Relaxed structures from a DFT study of an adlayer of acac on Al/Ir-terminated IrAl(110)

They can include metastable forms and reference structures, such as a clean host or a free molecule. Learned potentials proposed many of the starting structures, and made any amorphous part.

A slab (Al56C5H7Ir56O2), relaxed in rev-vdW-DF2 with the first 56 atoms held:
126
Lattice="14.7277 0 0 -4.9092 12.1497 0 0 0 27.5" pbc="T T F"
Al 3.682 0 6
Al 11.046 0 6
Ir 1.227 0.868 6
Ir 8.591 0.868 6
Al 6.137 1.736 6
Al 13.5 1.736 6
Ir 3.682 2.603 6
Ir 11.046 2.603 6
Al 1.227 3.471 6
Al 8.591 3.471 6
Ir -1.227 4.339 6
Ir 6.137 4.339 6
Al 3.682 5.207 6
Al 11.046 5.207 6
Ir 1.227 6.075 6
Ir 8.591 6.075 6
Al -1.227 6.943 6
Al 6.137 6.943 6
Ir 3.682 7.811 6
Ir 11.046 7.811 6
Al 1.227 8.678 6
Al 8.591 8.678 6
Ir -1.227 9.546 6
Ir 6.137 9.546 6
Al -3.682 10.414 6
Al 3.682 10.414 6
Ir 1.227 11.282 6
Ir 8.591 11.282 6
Al 0 0 8.126
Al 7.364 0 8.126
Ir 4.909 0.868 8.126
Ir 12.273 0.868 8.126
Al 2.455 1.736 8.126
Al 9.819 1.736 8.126
Ir 0 2.603 8.126
Ir 7.364 2.603 8.126
Al 4.909 3.471 8.126
Al 12.273 3.471 8.126
Ir 2.455 4.339 8.126
Ir 9.819 4.339 8.126
Al 0 5.207 8.126
Al 7.364 5.207 8.126
Ir -2.455 6.075 8.126
Ir 4.909 6.075 8.126
Al 2.455 6.943 8.126
Al 9.819 6.943 8.126
Ir 0 7.811 8.126
Ir 7.364 7.811 8.126
Al -2.455 8.678 8.126
Al 4.909 8.678 8.126
Ir 2.455 9.546 8.126
Ir 9.819 9.546 8.126
Al 0 10.414 8.126
Al 7.364 10.414 8.126
Ir -2.455 11.282 8.126
Ir 4.909 11.282 8.126
Ir 1.213 0.884 10.232
Ir 8.593 0.872 10.193
Al 6.142 1.743 10.24
Ir 3.662 2.629 10.238
Ir 11.05 2.602 10.199
Ir -1.211 4.317 10.215
Ir 6.141 4.341 10.201
Ir 8.592 6.068 10.195
Ir 3.689 7.814 10.191
Ir 11.041 7.809 10.19
Al 1.234 8.677 10.244
Ir -1.228 9.548 10.177
Ir 6.137 9.542 10.194
Al -3.692 10.405 10.244
Ir 1.235 11.276 10.18
Ir 8.58 11.274 10.191
Al 3.682 0.008 10.269
Al 13.485 1.725 10.28
Al 1.203 3.442 10.281
Al 8.596 3.47 10.273
Al 3.713 5.219 10.262
Al 11.046 5.202 10.254
Ir 1.265 6.026 10.253
Al -1.224 6.939 10.263
Al 6.143 6.942 10.26
Al 8.588 8.669 10.27
Al 3.687 10.42 10.266
Al 6.127 12.145 10.255
Ir 4.983 0.863 12.244
Ir 0.007 7.861 12.237
Ir -2.461 11.221 12.237
Ir 12.231 0.838 12.269
Ir 7.364 2.587 12.27
Ir 2.459 4.192 12.333
Ir 9.83 4.345 12.272
Ir 4.915 6.09 12.273
Ir 12.239 6.071 12.264
Ir 7.354 7.794 12.275
Ir 9.816 9.537 12.27
Ir 2.457 9.563 12.267
Ir 4.92 11.282 12.272
Ir 0.009 2.616 12.381
Al 2.492 7.005 12.447
Al 9.784 12.126 12.399
Al 9.802 1.742 12.518
Al 4.94 3.469 12.492
Al 12.273 3.456 12.482
Al 7.379 5.19 12.514
Al -0.098 5.281 12.515
Al 9.798 6.946 12.523
Al -2.457 8.649 12.503
Al 4.918 8.7 12.519
Al 0.006 10.433 12.491
Al 7.358 10.383 12.517
Al 2.495 12.142 12.531
Al 2.605 1.623 12.718
O 1.298 5.3 13.873
C 1.735 4.082 14.365
O 2.155 1.292 14.499
C 0.608 3.094 14.477
C 0.951 1.738 14.765
H -0.255 3.48 15.036
H 3.46 4.981 15.286
H -4.779 11.958 15.27
C 2.714 4.206 15.504
C 0.069 0.858 15.597
H 13.752 1.194 15.594
H 3.224 3.251 15.682
H 2.166 4.486 16.422
H 0.457 0.89 16.631

A slab (Al56C5H7Ir56O2), relaxed in rev-vdW-DF2 with the first 56 atoms held:
126
Lattice="14.7277 0 0 -4.9092 12.1497 0 0 0 27.5" pbc="T T F"
Al 3.682 0 6
Al 11.046 0 6
Ir 1.227 0.868 6
Ir 8.591 0.868 6
Al 6.137 1.736 6
Al 13.5 1.736 6
Ir 3.682 2.603 6
Ir 11.046 2.603 6
Al 1.227 3.471 6
Al 8.591 3.471 6
Ir -1.227 4.339 6
Ir 6.137 4.339 6
Al 3.682 5.207 6
Al 11.046 5.207 6
Ir 1.227 6.075 6
Ir 8.591 6.075 6
Al -1.227 6.943 6
Al 6.137 6.943 6
Ir 3.682 7.811 6
Ir 11.046 7.811 6
Al 1.227 8.678 6
Al 8.591 8.678 6
Ir -1.227 9.546 6
Ir 6.137 9.546 6
Al -3.682 10.414 6
Al 3.682 10.414 6
Ir 1.227 11.282 6
Ir 8.591 11.282 6
Al 0 0 8.126
Al 7.364 0 8.126
Ir 4.909 0.868 8.126
Ir 12.273 0.868 8.126
Al 2.455 1.736 8.126
Al 9.819 1.736 8.126
Ir 0 2.603 8.126
Ir 7.364 2.603 8.126
Al 4.909 3.471 8.126
Al 12.273 3.471 8.126
Ir 2.455 4.339 8.126
Ir 9.819 4.339 8.126
Al 0 5.207 8.126
Al 7.364 5.207 8.126
Ir -2.455 6.075 8.126
Ir 4.909 6.075 8.126
Al 2.455 6.943 8.126
Al 9.819 6.943 8.126
Ir 0 7.811 8.126
Ir 7.364 7.811 8.126
Al -2.455 8.678 8.126
Al 4.909 8.678 8.126
Ir 2.455 9.546 8.126
Ir 9.819 9.546 8.126
Al 0 10.414 8.126
Al 7.364 10.414 8.126
Ir -2.455 11.282 8.126
Ir 4.909 11.282 8.126
Al 11.029 0.004 10.25
Ir 1.22 0.86 10.202
Ir 8.574 0.881 10.187
Al 13.508 1.735 10.241
Ir 3.675 2.603 10.196
Ir 11.035 2.623 10.169
Al 8.577 3.483 10.246
Ir -1.222 4.337 10.188
Ir 6.121 4.346 10.198
Ir 1.23 6.075 10.195
Ir 8.564 6.111 10.228
Al -1.225 6.95 10.244
Ir 3.69 7.813 10.201
Ir 11.053 7.814 10.156
Ir 6.159 9.534 10.213
Ir -1.22 9.556 10.201
Al 3.679 10.414 10.249
Ir 1.225 11.284 10.196
Al 3.676 0.003 10.266
Al 6.127 1.74 10.268
Al 1.222 3.465 10.276
Al 3.674 5.208 10.258
Al 11.037 5.231 10.274
Al 6.139 6.957 10.305
Al 1.234 8.681 10.268
Al 8.608 8.671 10.307
Al -3.677 10.416 10.275
Ir 8.592 11.277 10.27
Ir 12.18 1.03 12.217
Ir 9.787 4.333 12.249
Ir 4.862 11.293 12.249
Ir 4.895 0.868 12.271
Ir -0.024 2.559 12.274
Ir 7.351 2.625 12.27
Ir 2.455 4.34 12.275
Ir -2.401 6.076 12.258
Ir 4.875 6.063 12.277
Ir 0.01 7.8 12.264
Ir 9.959 9.345 12.31
Ir 2.462 9.563 12.271
Ir -2.466 11.306 12.28
Al 7.349 5.234 12.446
Ir 7.428 7.886 12.429
Al 7.333 0.021 12.52
Al 2.431 1.742 12.512
Al 9.756 1.745 12.513
Al 4.896 3.457 12.513
Al 12.26 3.541 12.505
Al 0.021 5.18 12.511
Al 2.444 6.955 12.515
Al -2.391 8.659 12.502
Al 4.92 8.682 12.477
Al 0.004 10.411 12.505
Al 7.276 10.539 12.483
Al 9.727 12.045 12.613
Al 9.967 6.834 12.9
O 8.479 11.109 13.858
C 9.118 9.8 14.188
C 7.982 8.824 14.401
O 9.431 6.894 14.631
C 8.207 7.435 14.694
H 7.112 9.256 14.918
H -3.935 10.72 15.212
H 7.253 5.62 15.38
C 10.011 9.969 15.401
H 6.219 7.08 15.505
C 7.245 6.699 15.591
H 10.497 9.015 15.646
H 9.406 10.294 16.267
H 7.595 6.827 16.63

A slab (Al56C5H7Ir56O2), relaxed in rev-vdW-DF2 with the first 56 atoms held:
126
Lattice="14.7277 0 0 -4.9092 12.1497 0 0 0 27.5" pbc="T T F"
Al 3.682 0 6
Al 11.046 0 6
Ir 1.227 0.868 6
Ir 8.591 0.868 6
Al 6.137 1.736 6
Al 13.5 1.736 6
Ir 3.682 2.603 6
Ir 11.046 2.603 6
Al 1.227 3.471 6
Al 8.591 3.471 6
Ir -1.227 4.339 6
Ir 6.137 4.339 6
Al 3.682 5.207 6
Al 11.046 5.207 6
Ir 1.227 6.075 6
Ir 8.591 6.075 6
Al -1.227 6.943 6
Al 6.137 6.943 6
Ir 3.682 7.811 6
Ir 11.046 7.811 6
Al 1.227 8.678 6
Al 8.591 8.678 6
Ir -1.227 9.546 6
Ir 6.137 9.546 6
Al -3.682 10.414 6
Al 3.682 10.414 6
Ir 1.227 11.282 6
Ir 8.591 11.282 6
Al 0 0 8.126
Al 7.364 0 8.126
Ir 4.909 0.868 8.126
Ir 12.273 0.868 8.126
Al 2.455 1.736 8.126
Al 9.819 1.736 8.126
Ir 0 2.603 8.126
Ir 7.364 2.603 8.126
Al 4.909 3.471 8.126
Al 12.273 3.471 8.126
Ir 2.455 4.339 8.126
Ir 9.819 4.339 8.126
Al 0 5.207 8.126
Al 7.364 5.207 8.126
Ir -2.455 6.075 8.126
Ir 4.909 6.075 8.126
Al 2.455 6.943 8.126
Al 9.819 6.943 8.126
Ir 0 7.811 8.126
Ir 7.364 7.811 8.126
Al -2.455 8.678 8.126
Al 4.909 8.678 8.126
Ir 2.455 9.546 8.126
Ir 9.819 9.546 8.126
Al 0 10.414 8.126
Al 7.364 10.414 8.126
Ir -2.455 11.282 8.126
Ir 4.909 11.282 8.126
Ir 1.2 0.911 10.244
Ir 8.593 0.877 10.193
Al 6.141 1.75 10.238
Ir 3.651 2.648 10.246
Ir 11.043 2.598 10.189
Ir 6.126 4.348 10.197
Ir 1.248 6.074 10.209
Ir 8.583 6.068 10.196
Ir 3.686 7.814 10.199
Ir 11.038 7.798 10.201
Al 1.248 8.709 10.225
Ir 6.134 9.546 10.193
Ir -1.233 9.558 10.171
Al -3.695 10.41 10.236
Ir 1.233 11.291 10.188
Ir 8.58 11.285 10.191
Al 3.685 0.001 10.262
Al 13.495 1.733 10.306
Al 1.226 3.48 10.309
Al 8.583 3.473 10.268
Ir -1.215 4.323 10.269
Al 3.677 5.222 10.305
Al 11.032 5.2 10.259
Al 6.135 6.946 10.255
Al -1.228 6.963 10.255
Al 8.58 8.672 10.267
Al 3.682 10.421 10.269
Al 6.127 12.146 10.254
Ir 4.969 0.902 12.249
Ir 0.03 7.957 12.213
Ir -2.491 11.221 12.236
Ir 12.227 0.825 12.283
Ir 7.349 2.601 12.272
Ir 9.813 4.328 12.273
Ir 4.937 6.107 12.284
Ir 12.189 6.165 12.252
Ir 7.341 7.801 12.272
Ir 9.804 9.54 12.264
Ir 2.445 9.572 12.276
Ir 4.91 11.291 12.269
Al 2.561 1.58 12.445
Ir 0.001 2.692 12.417
Al 12.215 3.416 12.399
Ir 2.329 4.373 12.449
Al -0.013 5.467 12.39
Al 9.759 12.114 12.431
Al 7.391 0.001 12.535
Al 9.776 1.732 12.531
Al 4.907 3.518 12.451
Al 7.37 5.198 12.521
Al 2.49 6.997 12.475
Al 9.765 6.952 12.526
Al -2.463 8.696 12.515
Al 4.897 8.712 12.527
Al 7.343 10.375 12.52
Al -0.001 10.501 12.519
O -0.919 5.165 13.947
O 1.605 1.986 13.958
C -0.249 3.931 14.194
C 2.173 3.232 14.355
C 1.226 4.292 14.387
H 4.051 2.399 15.04
H 1.411 5.144 15.054
H 12.802 3.018 15.218
C 3.262 3.087 15.38
C -0.853 3.206 15.381
H -0.354 2.243 15.557
H 3.711 4.065 15.606
H 2.831 2.668 16.305
H -0.749 3.841 16.279

A slab (Al56C5H7Ir56O2), relaxed in rev-vdW-DF2 with the first 56 atoms held:
126
Lattice="14.7277 0 0 -4.9092 12.1497 0 0 0 27.5" pbc="T T F"
Al 3.682 0 6
Al 11.046 0 6
Ir 1.227 0.868 6
Ir 8.591 0.868 6
Al 6.137 1.736 6
Al 13.5 1.736 6
Ir 3.682 2.603 6
Ir 11.046 2.603 6
Al 1.227 3.471 6
Al 8.591 3.471 6
Ir -1.227 4.339 6
Ir 6.137 4.339 6
Al 3.682 5.207 6
Al 11.046 5.207 6
Ir 1.227 6.075 6
Ir 8.591 6.075 6
Al -1.227 6.943 6
Al 6.137 6.943 6
Ir 3.682 7.811 6
Ir 11.046 7.811 6
Al 1.227 8.678 6
Al 8.591 8.678 6
Ir -1.227 9.546 6
Ir 6.137 9.546 6
Al -3.682 10.414 6
Al 3.682 10.414 6
Ir 1.227 11.282 6
Ir 8.591 11.282 6
Al 0 0 8.126
Al 7.364 0 8.126
Ir 4.909 0.868 8.126
Ir 12.273 0.868 8.126
Al 2.455 1.736 8.126
Al 9.819 1.736 8.126
Ir 0 2.603 8.126
Ir 7.364 2.603 8.126
Al 4.909 3.471 8.126
Al 12.273 3.471 8.126
Ir 2.455 4.339 8.126
Ir 9.819 4.339 8.126
Al 0 5.207 8.126
Al 7.364 5.207 8.126
Ir -2.455 6.075 8.126
Ir 4.909 6.075 8.126
Al 2.455 6.943 8.126
Al 9.819 6.943 8.126
Ir 0 7.811 8.126
Ir 7.364 7.811 8.126
Al -2.455 8.678 8.126
Al 4.909 8.678 8.126
Ir 2.455 9.546 8.126
Ir 9.819 9.546 8.126
Al 0 10.414 8.126
Al 7.364 10.414 8.126
Ir -2.455 11.282 8.126
Ir 4.909 11.282 8.126
Ir 1.229 0.872 10.194
Ir 8.605 0.856 10.161
Al 6.126 1.731 10.235
Ir 3.687 2.615 10.202
Ir 11.061 2.598 10.182
Ir -1.225 4.344 10.193
Al 11.038 5.214 10.245
Ir 1.223 6.075 10.199
Ir 3.669 7.804 10.185
Ir 11.044 7.814 10.193
Ir -1.239 9.549 10.193
Ir 6.157 9.527 10.219
Ir 1.214 11.284 10.186
Ir 8.597 11.286 10.198
Al 3.674 0.003 10.265
Al 11.055 0.004 10.252
Al 13.507 1.743 10.265
Al 1.228 3.473 10.261
Al 8.6 3.487 10.251
Ir 6.126 4.362 10.325
Al 3.687 5.216 10.293
Ir 8.539 6.123 10.262
Al -1.232 6.943 10.255
Al 6.082 6.909 10.304
Al 1.207 8.681 10.255
Al 8.613 8.7 10.258
Al -3.682 10.42 10.261
Al 3.673 10.423 10.259
Ir 7.441 2.448 12.213
Ir 9.858 4.325 12.244
Ir 4.911 0.875 12.265
Ir 12.285 0.872 12.271
Ir 0.008 2.61 12.271
Ir 2.455 4.325 12.266
Ir -2.446 6.066 12.264
Ir -0.049 7.827 12.268
Ir 7.238 7.89 12.313
Ir 9.828 9.546 12.274
Ir 2.388 9.583 12.262
Ir -2.471 11.283 12.273
Ir 4.911 11.34 12.263
Al 9.874 6.94 12.441
Al 4.813 8.849 12.419
Al 0.006 0.017 12.52
Al 2.458 1.725 12.504
Al 9.876 1.756 12.52
Al 4.966 3.448 12.547
Al 12.297 3.472 12.521
Al -0.014 5.206 12.51
Ir 4.693 6.355 12.462
Al 2.311 6.986 12.492
Al -2.466 8.685 12.524
Al -0.044 10.427 12.525
Al 7.366 10.456 12.49
Al 2.438 12.1 12.539
Al 7.412 4.959 12.723
O 7.846 6.428 13.87
O 6.007 4.384 13.985
C 5.105 5.404 14.373
C 6.901 7.304 14.367
C 5.526 6.772 14.466
H 3.483 4.064 14.928
H 4.869 7.41 15.066
H 8.392 8.582 15.241
C 4.05 4.916 15.334
C 7.398 8.185 15.482
H 3.334 5.715 15.572
H 6.709 9.025 15.649
H 4.547 4.59 16.264
H 7.461 7.595 16.414

A slab (Al56C5H7Ir56O2), relaxed in rev-vdW-DF2 with the first 56 atoms held:
126
Lattice="14.7277 0 0 -4.9092 12.1497 0 0 0 27.5" pbc="T T F"
Al 3.682 0 6
Al 11.046 0 6
Ir 1.227 0.868 6
Ir 8.591 0.868 6
Al 6.137 1.736 6
Al 13.5 1.736 6
Ir 3.682 2.603 6
Ir 11.046 2.603 6
Al 1.227 3.471 6
Al 8.591 3.471 6
Ir -1.227 4.339 6
Ir 6.137 4.339 6
Al 3.682 5.207 6
Al 11.046 5.207 6
Ir 1.227 6.075 6
Ir 8.591 6.075 6
Al -1.227 6.943 6
Al 6.137 6.943 6
Ir 3.682 7.811 6
Ir 11.046 7.811 6
Al 1.227 8.678 6
Al 8.591 8.678 6
Ir -1.227 9.546 6
Ir 6.137 9.546 6
Al -3.682 10.414 6
Al 3.682 10.414 6
Ir 1.227 11.282 6
Ir 8.591 11.282 6
Al 0 0 8.126
Al 7.364 0 8.126
Ir 4.909 0.868 8.126
Ir 12.273 0.868 8.126
Al 2.455 1.736 8.126
Al 9.819 1.736 8.126
Ir 0 2.603 8.126
Ir 7.364 2.603 8.126
Al 4.909 3.471 8.126
Al 12.273 3.471 8.126
Ir 2.455 4.339 8.126
Ir 9.819 4.339 8.126
Al 0 5.207 8.126
Al 7.364 5.207 8.126
Ir -2.455 6.075 8.126
Ir 4.909 6.075 8.126
Al 2.455 6.943 8.126
Al 9.819 6.943 8.126
Ir 0 7.811 8.126
Ir 7.364 7.811 8.126
Al -2.455 8.678 8.126
Al 4.909 8.678 8.126
Ir 2.455 9.546 8.126
Ir 9.819 9.546 8.126
Al 0 10.414 8.126
Al 7.364 10.414 8.126
Ir -2.455 11.282 8.126
Ir 4.909 11.282 8.126
Ir 1.227 0.869 10.194
Ir 8.569 0.893 10.217
Ir 3.677 2.596 10.189
Ir 11.048 2.609 10.188
Ir -1.228 4.34 10.194
Ir 6.162 4.306 10.233
Ir 1.23 6.073 10.194
Ir 8.586 6.071 10.204
Ir 3.681 7.817 10.187
Ir 11.047 7.816 10.197
Ir -1.228 9.544 10.197
Ir 6.138 9.541 10.188
Ir 1.229 11.287 10.204
Ir 8.588 11.286 10.195
Al 6.142 1.721 10.295
Al 13.501 1.737 10.265
Al 1.225 3.471 10.264
Al 8.584 3.481 10.293
Al 3.685 5.208 10.255
Al 11.057 5.223 10.25
Al -1.225 6.942 10.264
Al 6.143 6.931 10.27
Al 1.225 8.678 10.261
Al 8.594 8.679 10.259
Al -3.684 10.417 10.265
Al 3.678 10.424 10.263
Al -1.235 12.139 10.253
Al 6.135 12.147 10.258
Ir 9.866 4.383 12.243
Ir 4.866 0.835 12.261
Ir 12.279 0.87 12.272
Ir -0.003 2.607 12.269
Ir 2.448 4.341 12.267
Ir -2.444 6.088 12.275
Ir 4.896 6.079 12.254
Ir -0.003 7.802 12.269
Ir 7.378 7.821 12.266
Ir 2.444 9.549 12.259
Ir 9.817 9.561 12.269
Ir -2.462 11.278 12.272
Ir 4.904 11.286 12.255
Al 9.852 1.728 12.378
Ir 7.382 2.619 12.416
Al 4.88 3.467 12.381
Al 0.001 0.005 12.515
Al 2.429 1.732 12.504
Al 12.294 3.483 12.504
Al -0.002 5.206 12.518
Al 2.451 6.945 12.498
Al 9.833 6.975 12.504
Al -2.456 8.683 12.518
Al 4.91 8.681 12.472
Al -0.013 10.39 12.505
Al 7.358 10.422 12.501
Al 2.416 12.125 12.724
Al 7.383 5.306 12.82
C 8.138 2.445 14.454
C 6.984 3.392 14.475
O 7.26 4.718 14.542
O 7.501 0.147 14.654
H 9.054 2.994 14.722
H 4.894 3.633 15.005
C 8.038 1.167 15.162
H 5.491 1.952 15.187
C 5.76 3.013 15.287
H 5.975 3.246 16.346
H 9.743 0.89 16.364
C 8.658 1.05 16.514
H 8.257 0.182 17.05
H 8.544 1.972 17.099

A slab (Al56C10H14Ir56O4), relaxed in rev-vdW-DF2 with the first 56 atoms held:
140
Lattice="14.7277 0 0 -4.9092 12.1497 0 0 0 27.5" pbc="T T F"
Al 3.682 0 6
Al 11.046 0 6
Ir 1.227 0.868 6
Ir 8.591 0.868 6
Al 6.137 1.736 6
Al 13.5 1.736 6
Ir 3.682 2.603 6
Ir 11.046 2.603 6
Al 1.227 3.471 6
Al 8.591 3.471 6
Ir -1.227 4.339 6
Ir 6.137 4.339 6
Al 3.682 5.207 6
Al 11.046 5.207 6
Ir 1.227 6.075 6
Ir 8.591 6.075 6
Al -1.227 6.943 6
Al 6.137 6.943 6
Ir 3.682 7.811 6
Ir 11.046 7.811 6
Al 1.227 8.678 6
Al 8.591 8.678 6
Ir -1.227 9.546 6
Ir 6.137 9.546 6
Al -3.682 10.414 6
Al 3.682 10.414 6
Ir 1.227 11.282 6
Ir 8.591 11.282 6
Al 0 0 8.126
Al 7.364 0 8.126
Ir 4.909 0.868 8.126
Ir 12.273 0.868 8.126
Al 2.455 1.736 8.126
Al 9.819 1.736 8.126
Ir 0 2.603 8.126
Ir 7.364 2.603 8.126
Al 4.909 3.471 8.126
Al 12.273 3.471 8.126
Ir 2.455 4.339 8.126
Ir 9.819 4.339 8.126
Al 0 5.207 8.126
Al 7.364 5.207 8.126
Ir -2.455 6.075 8.126
Ir 4.909 6.075 8.126
Al 2.455 6.943 8.126
Al 9.819 6.943 8.126
Ir 0 7.811 8.126
Ir 7.364 7.811 8.126
Al -2.455 8.678 8.126
Al 4.909 8.678 8.126
Ir 2.455 9.546 8.126
Ir 9.819 9.546 8.126
Al 0 10.414 8.126
Al 7.364 10.414 8.126
Ir -2.455 11.282 8.126
Ir 4.909 11.282 8.126
Ir 8.595 0.869 10.148
Ir 6.133 9.545 10.148
Ir 1.255 0.862 10.205
Al 13.523 1.725 10.247
Ir 3.716 2.593 10.213
Ir 11.067 2.589 10.174
Al 1.236 3.467 10.249
Al 8.593 3.47 10.246
Ir -1.211 4.327 10.19
Al 3.669 5.21 10.243
Al 11.059 5.204 10.243
Ir 1.211 6.087 10.19
Al -1.236 6.947 10.25
Al 6.135 6.944 10.246
Ir 3.661 7.825 10.174
Ir 11.012 7.821 10.213
Al 1.205 8.689 10.247
Ir -1.255 9.552 10.205
Al 3.671 10.43 10.249
Ir 8.625 11.243 10.229
Ir 1.194 11.321 10.229
Al 6.147 12.134 10.249
Al 3.693 0.016 10.299
Al 6.168 1.737 10.313
Ir 6.149 4.349 10.279
Ir 8.579 6.065 10.28
Al 8.56 8.677 10.314
Al -3.693 10.398 10.299
Ir 12.319 0.854 12.242
Ir 9.942 4.175 12.222
Ir 2.427 4.352 12.245
Ir -2.428 6.062 12.245
Ir 4.786 6.239 12.222
Ir 2.409 9.56 12.243
Ir 4.909 11.282 12.245
Ir 7.547 2.43 12.307
Ir 0.024 2.597 12.269
Ir -0.024 7.817 12.269
Ir 7.18 7.983 12.308
Ir -2.455 11.282 12.29
Ir 4.986 0.965 12.44
Ir 9.743 9.449 12.441
Al 9.905 1.647 12.52
Al 2.482 1.759 12.476
Al 12.353 3.447 12.52
Al 4.863 3.614 12.462
Al 0 5.207 12.53
Al 9.864 6.8 12.464
Al 2.375 6.967 12.52
Al -2.482 8.656 12.475
Al 4.822 8.767 12.52
Al -0.003 10.434 12.452
Al 9.822 12.131 12.451
Al 7.364 5.207 12.667
Al 7.24 10.506 12.918
Al 2.579 12.057 12.92
O 6.083 4.257 13.81
O 8.642 6.153 13.813
C 6.703 2.929 14.17
C 8.022 7.482 14.171
C 5.541 1.981 14.379
C 9.186 8.429 14.378
O 6.951 0.021 14.642
O 7.778 10.392 14.64
C 5.726 0.581 14.663
C 9.003 9.83 14.661
H 4.678 2.434 14.893
H 10.048 7.974 14.891
H 8.373 3.83 15.222
H 6.353 6.584 15.23
C 7.57 3.1 15.4
C 7.155 7.316 15.402
H -0.185 10.95 15.371
H 10.008 11.608 15.369
H 3.733 0.29 15.489
H -3.733 10.116 15.495
C 9.98 10.528 15.576
C -0.161 12.03 15.576
H 8.022 2.135 15.669
H 6.702 8.281 15.666
H 6.955 3.452 16.25
H 7.772 6.969 16.253
H 5.106 0.01 16.612
H 9.616 10.402 16.611

A slab (Al56C10H14Ir56O4), relaxed in rev-vdW-DF2 with the first 56 atoms held:
140
Lattice="14.7277 0 0 -4.9092 12.1497 0 0 0 27.5" pbc="T T F"
Al 3.682 0 6
Al 11.046 0 6
Ir 1.227 0.868 6
Ir 8.591 0.868 6
Al 6.137 1.736 6
Al 13.5 1.736 6
Ir 3.682 2.603 6
Ir 11.046 2.603 6
Al 1.227 3.471 6
Al 8.591 3.471 6
Ir -1.227 4.339 6
Ir 6.137 4.339 6
Al 3.682 5.207 6
Al 11.046 5.207 6
Ir 1.227 6.075 6
Ir 8.591 6.075 6
Al -1.227 6.943 6
Al 6.137 6.943 6
Ir 3.682 7.811 6
Ir 11.046 7.811 6
Al 1.227 8.678 6
Al 8.591 8.678 6
Ir -1.227 9.546 6
Ir 6.137 9.546 6
Al -3.682 10.414 6
Al 3.682 10.414 6
Ir 1.227 11.282 6
Ir 8.591 11.282 6
Al 0 0 8.126
Al 7.364 0 8.126
Ir 4.909 0.868 8.126
Ir 12.273 0.868 8.126
Al 2.455 1.736 8.126
Al 9.819 1.736 8.126
Ir 0 2.603 8.126
Ir 7.364 2.603 8.126
Al 4.909 3.471 8.126
Al 12.273 3.471 8.126
Ir 2.455 4.339 8.126
Ir 9.819 4.339 8.126
Al 0 5.207 8.126
Al 7.364 5.207 8.126
Ir -2.455 6.075 8.126
Ir 4.909 6.075 8.126
Al 2.455 6.943 8.126
Al 9.819 6.943 8.126
Ir 0 7.811 8.126
Ir 7.364 7.811 8.126
Al -2.455 8.678 8.126
Al 4.909 8.678 8.126
Ir 2.455 9.546 8.126
Ir 9.819 9.546 8.126
Al 0 10.414 8.126
Al 7.364 10.414 8.126
Ir -2.455 11.282 8.126
Ir 4.909 11.282 8.126
Al 11.041 0.003 10.233
Ir 1.22 0.885 10.24
Ir 8.575 0.897 10.235
Ir 11.059 2.604 10.205
Ir -1.208 4.309 10.219
Al 3.723 5.221 10.247
Al 11.051 5.201 10.248
Ir 1.265 6.017 10.25
Ir 8.599 6.072 10.19
Al 6.151 6.943 10.239
Ir 3.687 7.816 10.172
Ir 11.041 7.804 10.189
Al 1.225 8.668 10.224
Ir -1.24 9.539 10.171
Ir 6.141 9.539 10.18
Al -3.7 10.4 10.235
Ir 1.217 11.295 10.206
Ir 8.583 11.28 10.188
Al 6.12 1.71 10.261
Al 13.494 1.725 10.286
Ir 3.678 2.61 10.256
Al 1.203 3.437 10.274
Al 8.632 3.482 10.262
Ir 6.183 4.29 10.26
Al -1.229 6.928 10.259
Al 8.592 8.677 10.264
Al 3.685 10.431 10.265
Al -1.242 12.146 10.278
Ir 4.917 6.141 12.238
Ir -0.004 7.844 12.228
Ir 2.452 9.516 12.229
Ir -2.496 11.192 12.235
Ir 4.978 11.279 12.249
Ir 4.998 0.82 12.345
Ir 12.239 0.824 12.268
Ir 7.382 2.45 12.334
Ir 2.455 4.207 12.322
Ir 9.83 4.355 12.275
Ir 12.23 6.057 12.265
Ir 7.36 7.817 12.267
Ir 9.823 9.534 12.27
Ir 0.03 2.615 12.396
Al 2.485 6.986 12.439
Al -0.024 10.388 12.393
Al 9.775 12.122 12.41
Al 9.839 1.733 12.505
Al 12.285 3.441 12.49
Al 4.86 3.533 12.466
Al -0.114 5.275 12.515
Al 7.418 5.267 12.457
Al 9.809 6.963 12.54
Al -2.467 8.624 12.52
Al 4.924 8.716 12.506
Al 7.388 10.382 12.545
Al 2.593 1.605 12.669
Al 2.631 12.031 12.803
O 6.186 3.579 13.866
O 1.301 5.344 13.853
C 5.49 1.377 14.45
C 6.62 2.361 14.36
C 1.76 4.129 14.352
O 2.201 1.343 14.475
C 0.638 3.141 14.478
O 2.137 11.736 14.581
C 0.975 1.778 14.72
C 5.825 0.026 14.771
H 4.601 1.762 14.97
H -0.224 3.519 15.045
H -4.741 11.987 15.22
H 8.33 3.269 15.3
H 3.498 5.024 15.262
H 0.078 10.252 15.272
C 7.582 2.493 15.514
C 2.721 4.286 15.503
H -1.052 11.644 15.494
C 0.106 0.885 15.554
H 13.785 1.211 15.557
C -0.01 11.308 15.57
H 8.09 1.54 15.707
H 3.193 3.325 15.743
H 7.018 2.779 16.42
H 2.165 4.63 16.395
H 0.498 0.913 16.587
H 0.315 11.367 16.624
